Relaxed crystal structures

Ba3SrY2Sb2O12 (R3), relaxed in HSE06:
{"group": "R3", "cell": {"a": 5.93, "c": 28.914}, "sites": [["Ba", "3a", 0, 0, 0], ["Ba", "3a", 0, 0, 0.2496], ["Ba", "3a", 0, 0, 0.4998], ["Sr", "3a", 0, 0, 0.7481], ["Y", "3a", 0, 0, 0.3753], ["Y", "3a", 0, 0, 0.874], ["Sb", "3a", 0, 0, 0.1241], ["Sb", "3a", 0, 0, 0.6252], ["O", "9b", 0.0191, 0.5374, 0.2522], ["O", "9b", 0.0217, 0.5646, 0.7516], ["O", "9b", 0.1387, 0.3524, 0.8301], ["O", "9b", 0.1478, 0.3548, 0.3319]]}

SrB4O7 (P41212), relaxed in HSE06:
{"group": "P4_12_12", "cell": {"a": 4.324, "c": 21.479}, "sites": [["Sr", "4a", 0.5414, 0.5414, 0], ["O", "4a", 0.9716, 0.9716, 0], ["O", "8b", 0.395, 0.0004, 0.0705], ["O", "8b", 0.0234, 0.4031, 0.068], ["O", "8b", 0.8838, 0.9, 0.1108], ["B", "8b", 0.0742, 0.0706, 0.0608], ["B", "8b", 0.9271, 0.5416, 0.1246]]}

SrB4O7 (C2), relaxed in HSE06:
{"group": "C2", "cell": {"a": 11.705, "b": 4.238, "c": 4.431, "beta": 112.94}, "sites": [["Sr", "2b", 0, 0, 0.5], ["O", "2a", 0, 0.398, 0], ["O", "4c", 0.1458, 0.4489, 0.5342], ["O", "4c", 0.1334, 0.8486, 0.1417], ["O", "4c", 0.2204, 0.3465, 0.0993], ["B", "4c", 0.1218, 0.5165, 0.1935], ["B", "4c", 0.247, -0.0084, 0.1714]]}

CaB4O7 (P41212), relaxed in HSE06:
{"group": "P4_12_12", "cell": {"a": 4.27, "c": 21.224}, "sites": [["Ca", "4a", 0.5605, 0.5605, 0], ["O", "4a", 0.9622, 0.9622, 0], ["O", "8b", 0.3986, -0.0102, 0.0692], ["O", "8b", 0.026, 0.4033, 0.0667], ["O", "8b", 0.8882, 0.8992, 0.1121], ["B", "8b", 0.075, 0.0663, 0.0603], ["B", "8b", 0.9275, 0.5399, 0.1245]]}

SrB6O10 (P21), relaxed in HSE06:
{"group": "P2_1", "cell": {"a": 6.693, "b": 4.238, "c": 9.604, "beta": 92.52}, "sites": [["Sr", "2a", 0.2263, 0.1225, 0.7442], ["O", "2a", 0.9161, -0.0238, 0.9808], ["O", "2a", 0.2716, -0.0149, 0.0478], ["O", "2a", 0.6272, 0.0764, 0.1167], ["O", "2a", 0.0294, 0.0988, 0.2107], ["O", "2a", 0.3791, 0.0938, 0.3003], ["O", "2a", 0.736, 0.1017, 0.4027], ["O", "2a", 0.0799, -0.0009, 0.4555], ["O", "2a", 0.4664, 0.0234, 0.5518], ["O", "2a", 0.8644, 0.0009, 0.6419], ["O", "2a", 0.596, -0.0047, 0.8683], ["B", "2a", 0.9257, 0.6207, 0.9282], ["B", "2a", 0.2971, 0.628, 0.0207], ["B", "2a", 0.1125, 0.6411, 0.4878], ["B", "2a", 0.464, 0.6903, 0.5614], ["B", "2a", 0.8375, 0.6758, 0.6707], ["B", "2a", 0.5695, 0.668, 0.8471]]}

SrB4O7 (P21212), relaxed in HSE06:
{"group": "P2_12_12", "cell": {"a": 10.746, "b": 4.217, "c": 4.416}, "sites": [["Sr", "2b", 0, 0.5, 0.3031], ["O", "2a", 0, 0, 0.7152], ["O", "4c", 0.1387, -0.0017, 0.1444], ["O", "4c", 0.139, 0.4131, 0.7804], ["O", "4c", 0.223, 0.907, 0.6329], ["B", "4c", 0.1219, 0.076, 0.8287], ["B", "4c", 0.2511, 0.5491, 0.6781]]}

SrBPO5 (P31), relaxed in HSE06:
{"group": "P3_1", "cell": {"a": 6.921, "c": 6.774}, "sites": [["Sr", "3a", 0.5909, -0.0039, 0], ["P", "3a", 0.5991, 0.0005, 0.5041], ["B", "3a", 0.1037, 0.0121, 0.9835], ["O", "3a", 0.3378, 0.1862, 0.0423], ["O", "3a", 0.1913, 0.326, 0.3095], ["O", "3a", 0.5914, 0.4544, 0.3082], ["O", "3a", 0.4315, 0.5784, 0.0264], ["O", "3a", 0.0501, 0.0572, 0.792]]}

SrB4O7 (Pnma), relaxed in HSE06:
{"group": "Pnma", "cell": {"a": 8.849, "b": 10.752, "c": 4.233}, "sites": [["Sr", "4c", 0.1498, 0.25, 0.7581], ["O", "4c", 0.3577, 0.25, 0.2124], ["O", "8d", 0.068, 0.1108, 0.2847], ["O", "8d", 0.3921, 0.1095, 0.6389], ["O", "8d", 0.31, 0.0323, 0.1361], ["B", "8d", 0.411, 0.1279, 0.3008], ["B", "8d", 0.3414, -0.0009, 0.7865]]}
